Relaxed structures from a DFT study of Mn on Ga's site at the Ga core of the 90° Shockley partial in GaAs (F-43m)

They can include metastable forms and reference structures, such as a clean host or a free molecule. Learned potentials proposed many of the starting structures, and made any amorphous part.

The defect in the dipole's cell (As288Ga287Mn, charge -1, net moment 5 μB), relaxed in r2SCAN:
576
Lattice="19.6274 -19.6999 0.0151 21.968 19.6999 -0.0305 0 0 16.0337" pbc="T T T"
As 20.439 -16.829 0.025
Ga 22.73 -16.001 0.024
As 15.679 -13.541 0.023
As 22.624 -13.544 0.015
Ga 17.999 -12.717 0.022
Ga 24.904 -12.683 0.006
As 10.982 -10.259 0.03
As 17.968 -10.255 0.014
Ga 13.315 -9.422 0.007
Ga 20.287 -9.438 0.009
As 20.321 -6.978 0.005
Ga 22.637 -6.153 -0.001
Ga 29.482 -6.223 0.01
Ga 8.611 -6.107 0.025
Ga 15.7 -6.143 0.003
As 29.517 -3.783 -0.007
As 36.209 -3.761 0.01
As 15.823 -3.685 -0.001
As 8.533 -3.645 0.026
Ga 3.826 -2.866 0.027
Ga 18.181 -2.871 -0.004
As 18.511 -0.425 -0.001
Ga 1.132 0.413 0.036
Ga 35.874 0.354 -0.012
As 35.441 2.814 0.017
As 21.13 2.871 -0.01
Ga 16.588 3.722 -0.009
Ga 23.466 3.707 -0.013
Ga 37.749 3.698 0.006
As 30.602 6.1 0.029
As 16.686 6.166 -0.001
As 23.579 6.163 -0.006
Ga 32.943 6.948 0.011
Ga 18.984 6.982 -0.007
Ga 25.913 6.975 0
As 19.014 9.433 0
As 25.951 9.438 0
Ga 14.428 10.22 0.021
Ga 21.314 10.262 -0.006
Ga 28.278 10.264 0.014
As 21.282 12.718 -0.005
As 28.259 12.731 0.001
Ga 16.676 13.497 -0.001
Ga 23.586 13.543 -0.006
As 23.486 15.999 -0.011
Ga 18.839 16.808 -0.006
As 3.481 -0.414 0.092
Ga 8.069 0.43 0.067
Ga 13.801 0.557 0.113
Ga 30.594 3.611 0.074
As 14.399 12.657 0.06
Ga 31.804 -3.007 0.16
As 32.285 -0.656 0.56
Mn 11.521 0.577 1.44
As 12.224 -3.575 1.873
As 28.747 -0.477 1.942
As 34.682 -0.521 1.916
Ga 24.319 0.425 1.924
As 10.919 2.953 1.949
Ga 8.705 7.023 1.949
As 16.984 -16.825 2.029
Ga 19.286 -15.993 2.029
As 19.172 -13.538 2.021
As 26.05 -13.503 1.993
Ga 14.471 -12.754 2.028
Ga 21.477 -12.719 2.017
As 14.467 -10.269 2.018
As 21.438 -10.263 2.01
As 28.306 -10.247 1.986
Ga 30.617 -9.496 1.997
Ga 9.818 -9.395 2.036
Ga 16.8 -9.437 2.02
Ga 23.738 -9.434 2.008
As 30.609 -7.072 1.998
As 16.838 -6.968 2.02
As 23.762 -6.983 2.003
As 9.829 -6.903 2.026
Ga 19.174 -6.154 2.01
Ga 26.066 -6.174 1.996
Ga 12.175 -6.055 1.956
As 5.047 -3.662 2.038
As 19.299 -3.693 2.011
As 26.154 -3.72 1.991
Ga 21.636 -2.859 1.995
Ga 28.458 -2.934 1.996
Ga 35.107 -2.919 2.025
Ga 14.649 -2.814 1.975
As 15.083 -0.383 2.021
As 21.96 -0.41 1.976
Ga 17.413 0.414 1.999
Ga 39.293 0.419 1.994
As 4.251 2.87 2.01
As 17.686 2.866 1.993
As 24.631 2.872 1.979
Ga 34.172 3.55 2.028
Ga 19.997 3.697 1.992
Ga 27.01 3.663 1.988
Ga 6.503 3.755 1.975
Ga 13.168 3.802 1.989
As 27.087 6.135 1.997
As 34.104 6.059 2.008
As 13.263 6.227 2
As 20.116 6.153 1.997
Ga 29.439 6.938 2.039
Ga 15.563 6.985 2.006
Ga 22.428 6.987 1.997
As 15.577 9.422 2.019
As 22.47 9.445 2
As 29.463 9.427 2.017
Ga 17.865 10.249 2.004
Ga 24.787 10.273 2.002
As 17.829 12.696 2.005
As 24.768 12.735 2.001
Ga 20.116 13.529 1.999
Ga 27.089 13.575 2.008
As 20.01 15.979 1.992
Ga 22.291 16.815 1.99
As 21.984 19.272 1.995
Ga 32.888 -6.257 2.1
Ga 7.373 -2.782 2.074
Ga 4.702 0.425 2.067
As 31.715 2.748 2.116
As 32.86 -3.83 2.184
As 7.108 -0.321 2.193
Ga 31.022 0.362 2.355
As 11.74 -0.394 3.748
Ga 27.63 0.4 3.902
Ga 35.835 0.4 3.893
Ga 9.848 3.852 3.949
As 20.446 -16.828 4.031
Ga 22.737 -15.999 4.031
As 15.686 -13.543 4.026
As 22.623 -13.547 4.021
Ga 18.004 -12.719 4.023
Ga 24.912 -12.72 4.012
As 10.981 -10.268 4.033
As 17.974 -10.26 4.018
As 24.866 -10.273 4.008
Ga 27.159 -9.47 3.996
Ga 13.305 -9.395 4.013
Ga 20.291 -9.441 4.013
As 20.325 -6.984 4.009
As 27.157 -7.038 3.999
As 13.323 -6.907 3.992
Ga 29.467 -6.324 3.999
Ga 22.636 -6.153 4.004
Ga 15.676 -6.11 4.019
Ga 8.674 -6.008 4.039
As 29.465 -3.912 3.982
As 36.242 -3.75 4.023
As 22.752 -3.698 3.997
As 15.766 -3.641 4.021
As 8.704 -3.503 4.05
Ga 3.797 -2.875 4.027
Ga 18.146 -2.85 4.008
Ga 25.066 -2.875 3.991
Ga 11.194 -2.77 3.961
As 3.479 -0.418 4.018
As 18.473 -0.403 4.04
As 25.33 -0.423 3.969
As 38.192 -0.428 3.991
Ga 1.154 0.418 4.006
Ga 20.834 0.422 3.998
As 28.147 2.823 4.015
As 35.442 2.844 4.021
As 14.27 2.869 3.968
As 21.137 2.872 3.991
As 7.578 3.007 4.009
Ga 16.564 3.685 3.999
Ga 23.475 3.701 3.985
Ga 37.76 3.698 3.998
As 16.674 6.14 4.007
As 23.589 6.163 3.995
As 9.836 6.271 3.962
Ga 32.943 6.936 4.014
Ga 12.135 7.027 4
Ga 18.973 6.966 4.001
Ga 25.923 6.984 3.996
As 19.008 9.418 4.003
As 12.131 9.453 4.004
As 25.968 9.455 4.001
Ga 14.438 10.214 4.028
Ga 21.307 10.254 4.004
Ga 28.301 10.297 4.012
As 21.274 12.708 4.003
As 28.308 12.781 4.007
Ga 16.69 13.505 4.016
Ga 23.577 13.534 4.002
As 23.467 15.988 3.997
Ga 18.868 16.819 4
Ga 14.018 0.398 4.075
Ga 30.581 3.591 4.111
As 30.599 6.084 4.067
As 14.422 12.643 4.06
Ga 31.682 -3.035 4.194
Ga 8.099 0.62 4.312
As 31.177 -0.632 4.705
Ga 10.314 0.603 5.398
As 28.874 -0.615 5.741
As 34.836 -0.463 5.93
As 10.931 2.941 5.918
As 16.974 -16.827 6.038
Ga 19.28 -15.998 6.036
As 19.167 -13.542 6.03
As 26.042 -13.498 6.034
Ga 14.512 -12.709 6.028
Ga 21.473 -12.723 6.026
As 21.434 -10.267 6.02
As 14.486 -10.241 6.013
As 28.305 -10.24 6.006
Ga 30.611 -9.472 6.024
Ga 9.817 -9.402 6.037
Ga 16.816 -9.427 6.018
Ga 23.734 -9.439 6.01
As 16.852 -6.966 6.008
As 23.756 -6.989 6.008
As 30.608 -7.043 6.027
As 9.829 -6.912 6.038
Ga 19.184 -6.152 6.01
Ga 26.061 -6.193 6.004
Ga 12.179 -6.075 6.026
As 5.003 -3.702 6.027
As 19.307 -3.696 5.998
As 26.132 -3.748 5.999
As 12.235 -3.596 6.033
Ga 28.435 -3.015 5.966
Ga 21.641 -2.862 5.999
Ga 35.095 -2.926 6.014
Ga 7.307 -2.814 6.026
As 21.957 -0.413 5.996
Ga 24.277 0.44 5.982
Ga 39.328 0.422 5.98
As 4.233 2.875 6.029
As 17.69 2.865 6.005
As 24.611 2.884 5.997
Ga 13.221 3.725 5.979
Ga 20.006 3.69 5.997
Ga 26.974 3.696 5.989
Ga 34.252 3.685 6.04
Ga 6.494 3.759 6.031
As 20.118 6.15 6.004
As 34.157 6.149 6.02
As 13.254 6.172 5.989
As 27.074 6.158 6.008
Ga 8.7 7.026 5.978
Ga 15.551 6.968 6.012
Ga 22.431 6.977 6
Ga 29.422 6.963 6.041
As 15.573 9.41 6.029
As 22.467 9.435 6.006
As 29.456 9.442 6.023
Ga 17.867 10.231 6.009
Ga 24.783 10.256 6.006
As 17.84 12.676 6.008
As 24.753 12.714 6.006
Ga 20.122 13.529 6.01
Ga 27.068 13.544 6.005
As 20.021 15.983 6.006
Ga 22.303 16.822 6.007
As 22.038 19.285 6.001
Ga 32.904 -6.273 6.077
As 32.876 -3.841 6.14
Ga 14.638 -2.788 6.057
As 6.758 -0.402 6.101
Ga 4.479 0.412 6.071
Ga 17.325 0.419 6.066
As 31.92 2.815 6.133
As 14.945 -0.337 6.196
Ga 32.589 0.429 6.401
As 10.182 -0.395 7.677
Ga 10.817 -2.783 7.925
As 25.487 -0.416 7.918
Ga 27.885 0.416 7.864
Ga 35.943 0.38 7.911
Ga 9.869 3.78 7.938
As 20.436 -16.828 8.046
Ga 22.722 -15.995 8.041
As 15.684 -13.538 8.038
As 22.624 -13.537 8.032
Ga 18.004 -12.715 8.036
Ga 24.902 -12.672 8.022
As 10.981 -10.259 8.045
As 17.971 -10.254 8.027
As 24.877 -10.229 8.018
Ga 13.317 -9.431 8.025
Ga 20.29 -9.436 8.024
Ga 27.179 -9.421 8.007
As 13.361 -6.961 8.003
As 20.323 -6.976 8.018
As 27.2 -6.976 8.012
Ga 29.508 -6.193 8.024
Ga 8.597 -6.122 8.042
Ga 15.705 -6.147 8.018
Ga 22.639 -6.15 8.013
As 36.233 -3.786 8.008
As 8.505 -3.665 8.044
As 15.833 -3.691 8.008
As 22.76 -3.689 8.005
As 29.566 -3.737 8.012
Ga 3.817 -2.871 8.047
Ga 18.189 -2.87 8.011
Ga 25.079 -2.858 7.995
As 18.537 -0.426 8.006
As 38.25 -0.434 7.995
Ga 20.851 0.425 7.992
As 35.453 2.821 8.033
As 7.627 2.882 8.01
As 21.136 2.874 8.005
As 28.183 2.855 7.969
As 14.36 3.007 8.006
Ga 23.468 3.709 8.002
Ga 37.764 3.704 8.021
Ga 16.64 3.758 8.009
As 30.602 6.1 8.041
As 9.836 6.214 7.968
As 16.709 6.192 8.016
As 23.579 6.164 8.01
Ga 12.135 6.988 7.991
Ga 19.002 6.998 8.011
Ga 25.911 6.974 8.015
Ga 32.941 6.952 8.022
As 12.133 9.418 7.999
As 19.022 9.444 8.018
As 25.947 9.435 8.017
Ga 14.43 10.214 8.034
Ga 21.32 10.265 8.013
Ga 28.273 10.257 8.028
As 21.284 12.718 8.016
As 28.248 12.721 8.017
Ga 16.691 13.474 8.008
Ga 23.587 13.54 8.014
As 23.481 15.994 8.013
Ga 18.858 16.801 8.009
As 3.469 -0.419 8.117
Ga 1.138 0.415 8.073
Ga 7.896 0.399 8.091
Ga 30.594 3.611 8.081
As 14.406 12.651 8.071
Ga 31.881 -3.011 8.202
Ga 13.888 0.623 8.265
As 32.443 -0.623 8.697
Ga 11.652 0.614 9.31
As 34.716 -0.61 9.784
As 12.247 -3.579 9.873
As 28.769 -0.47 9.932
Ga 24.325 0.428 9.938
As 10.968 2.933 9.919
As 16.987 -16.821 10.049
As 19.171 -13.536 10.04
As 26.042 -13.5 10.009
Ga 14.473 -12.756 10.043
Ga 21.476 -12.716 10.035
As 14.47 -10.275 10.034
As 21.438 -10.26 10.027
As 28.302 -10.248 10.003
Ga 30.613 -9.502 10.012
Ga 16.803 -9.443 10.034
Ga 23.738 -9.429 10.024
As 30.605 -7.077 10.015
As 16.845 -6.975 10.033
As 23.766 -6.977 10.018
As 9.832 -6.903 10.04
Ga 19.179 -6.157 10.025
Ga 26.07 -6.164 10.011
Ga 12.182 -6.061 9.966
As 19.308 -3.696 10.024
As 26.16 -3.709 10.002
Ga 35.108 -3.028 10.028
Ga 21.642 -2.857 10.008
Ga 28.468 -2.928 10.01
Ga 14.686 -2.813 9.988
As 15.216 -0.401 10.047
As 21.972 -0.409 9.99
Ga 17.502 0.414 10.031
Ga 39.284 0.424 10.023
As 4.237 2.87 10.028
As 17.714 2.872 10.013
As 24.632 2.875 9.996
Ga 34.157 3.563 10.031
Ga 20.016 3.703 10.014
Ga 27.01 3.665 10.005
Ga 6.486 3.759 9.982
Ga 13.209 3.824 9.982
As 27.087 6.137 10.013
As 34.101 6.067 10.019
As 13.268 6.242 10.014
As 20.125 6.158 10.016
Ga 8.698 7.022 9.963
Ga 15.572 6.99 10.02
Ga 22.434 6.988 10.017
As 15.58 9.425 10.035
As 22.472 9.445 10.02
As 29.463 9.429 10.032
Ga 17.869 10.249 10.024
Ga 24.787 10.269 10.021
As 17.831 12.695 10.028
As 24.764 12.729 10.022
Ga 20.118 13.527 10.021
Ga 27.082 13.564 10.027
As 20.009 15.979 10.017
Ga 22.29 16.816 10.015
As 21.979 19.274 10.032
Ga 19.29 -15.99 10.051
Ga 9.819 -9.394 10.052
Ga 32.892 -6.301 10.119
As 5.031 -3.675 10.058
Ga 7.35 -2.799 10.092
Ga 4.651 0.422 10.103
As 31.704 2.767 10.136
Ga 29.437 6.941 10.051
As 32.856 -3.874 10.228
As 7.022 -0.347 10.228
Ga 31.025 0.385 10.408
As 11.785 -0.375 11.612
Ga 11.201 -2.759 11.932
Ga 27.646 0.397 11.909
Ga 9.847 3.817 11.941
As 15.676 -13.551 12.045
As 22.619 -13.547 12.04
Ga 17.998 -12.725 12.042
Ga 24.908 -12.72 12.03
As 10.983 -10.268 12.05
As 17.971 -10.265 12.036
As 24.862 -10.273 12.025
Ga 27.156 -9.471 12.012
Ga 13.308 -9.4 12.028
Ga 20.288 -9.444 12.031
As 20.325 -6.985 12.026
As 27.153 -7.039 12.015
As 13.33 -6.913 12.001
Ga 29.464 -6.331 12.018
Ga 22.636 -6.153 12.02
Ga 15.685 -6.122 12.033
As 29.454 -3.918 11.998
As 15.788 -3.657 12.031
As 22.753 -3.697 12.012
Ga 18.165 -2.855 12.024
Ga 25.066 -2.871 12.003
As 25.34 -0.419 11.98
As 38.08 -0.431 11.962
Ga 1.145 0.416 12.048
Ga 14.07 0.4 12.027
Ga 20.873 0.422 12.026
Ga 35.688 0.402 11.952
As 28.147 2.825 12.031
As 14.281 2.873 11.969
As 21.147 2.874 12.015
As 35.415 2.85 12.025
As 7.568 3.005 12.009
Ga 16.575 3.688 12.009
Ga 23.482 3.703 12.007
Ga 37.753 3.69 12.013
As 16.678 6.143 12.023
As 9.841 6.246 11.957
As 23.594 6.165 12.015
Ga 32.942 6.938 12.032
Ga 12.133 7.024 12.013
Ga 18.977 6.968 12.019
Ga 25.927 6.985 12.016
As 12.127 9.449 12.02
As 19.008 9.421 12.025
As 25.971 9.455 12.02
Ga 14.438 10.199 12.048
Ga 21.307 10.254 12.024
Ga 28.304 10.298 12.03
As 21.273 12.709 12.025
As 28.313 12.783 12.023
Ga 16.684 13.494 12.04
Ga 23.576 13.534 12.023
As 23.466 15.988 12.02
Ga 18.847 16.817 12.014
As 20.446 -16.828 12.054
Ga 22.736 -15.999 12.053
Ga 8.68 -6.005 12.051
As 36.226 -3.757 12.064
As 8.711 -3.497 12.056
Ga 3.796 -2.876 12.052
As 3.474 -0.419 12.073
As 18.528 -0.411 12.07
Ga 30.571 3.612 12.133
As 30.594 6.098 12.082
As 14.42 12.625 12.086
Ga 31.669 -3.046 12.225
Ga 8.071 0.616 12.281
As 31.143 -0.64 12.698
Ga 10.324 0.624 13.243
As 28.856 -0.631 13.761
As 10.919 2.937 13.923
As 19.161 -13.546 14.05
As 26.046 -13.5 14.047
Ga 14.507 -12.71 14.049
Ga 21.468 -12.728 14.045
As 21.429 -10.271 14.038
As 28.304 -10.252 14.015
As 14.485 -10.241 14.032
Ga 30.608 -9.48 14.041
Ga 16.815 -9.429 14.038
Ga 23.729 -9.445 14.028
As 30.598 -7.055 14.046
As 16.852 -6.968 14.029
As 23.749 -6.995 14.026
Ga 19.184 -6.154 14.029
Ga 26.053 -6.201 14.021
Ga 12.184 -6.069 14.025
As 26.115 -3.755 14.014
As 5.021 -3.694 14.044
As 19.311 -3.698 14.022
As 12.248 -3.586 14.014
Ga 28.416 -3.033 13.985
Ga 21.646 -2.863 14.02
Ga 7.331 -2.806 14.044
As 34.75 -0.462 14
As 21.973 -0.416 14.029
Ga 24.294 0.437 14.007
Ga 39.243 0.413 13.987
As 4.246 2.876 14.045
As 17.68 2.865 14.023
As 24.615 2.882 14.019
Ga 13.205 3.722 13.97
Ga 20.001 3.69 14.017
Ga 26.977 3.693 14.012
Ga 6.506 3.761 14.045
As 20.116 6.149 14.022
As 34.154 6.145 14.037
As 13.25 6.17 14.002
As 27.077 6.156 14.028
Ga 8.707 7.013 13.98
Ga 15.548 6.964 14.028
Ga 22.431 6.977 14.019
As 22.469 9.435 14.024
As 29.459 9.447 14.042
Ga 17.863 10.234 14.03
Ga 24.786 10.258 14.024
As 17.832 12.681 14.036
As 24.76 12.718 14.023
Ga 20.113 13.534 14.027
Ga 27.077 13.551 14.022
As 20.007 15.99 14.023
Ga 22.291 16.825 14.023
As 21.98 19.284 14.009
As 16.961 -16.829 14.053
Ga 19.273 -16.003 14.054
Ga 9.821 -9.399 14.054
As 9.834 -6.906 14.052
Ga 32.893 -6.283 14.096
Ga 35.058 -2.92 14.051
Ga 14.652 -2.811 14.055
As 6.833 -0.388 14.15
Ga 4.532 0.417 14.104
Ga 17.345 0.419 14.066
As 31.898 2.83 14.142
Ga 34.233 3.679 14.067
Ga 29.423 6.968 14.064
As 15.571 9.406 14.051
As 32.851 -3.858 14.165
As 14.961 -0.362 14.151
Ga 32.468 0.432 14.423
As 10.415 -0.365 15.536
Ga 10.855 -2.771 15.92
As 25.494 -0.422 15.945
Ga 27.894 0.409 15.895
As 24.871 -10.242 16.034
Ga 27.172 -9.442 16.02
As 27.181 -7.002 16.027
As 13.353 -6.948 16.018
As 22.757 -3.693 16.027
Ga 25.077 -2.863 16.017
As 38.204 -0.433 16.017
Ga 20.837 0.422 16.015
As 7.646 2.891 16.025
As 28.186 2.85 15.99
As 14.282 2.969 16.02
Ga 9.881 3.796 15.97
As 9.841 6.226 15.977
Ga 12.14 6.988 16.009
As 12.135 9.418 16.017
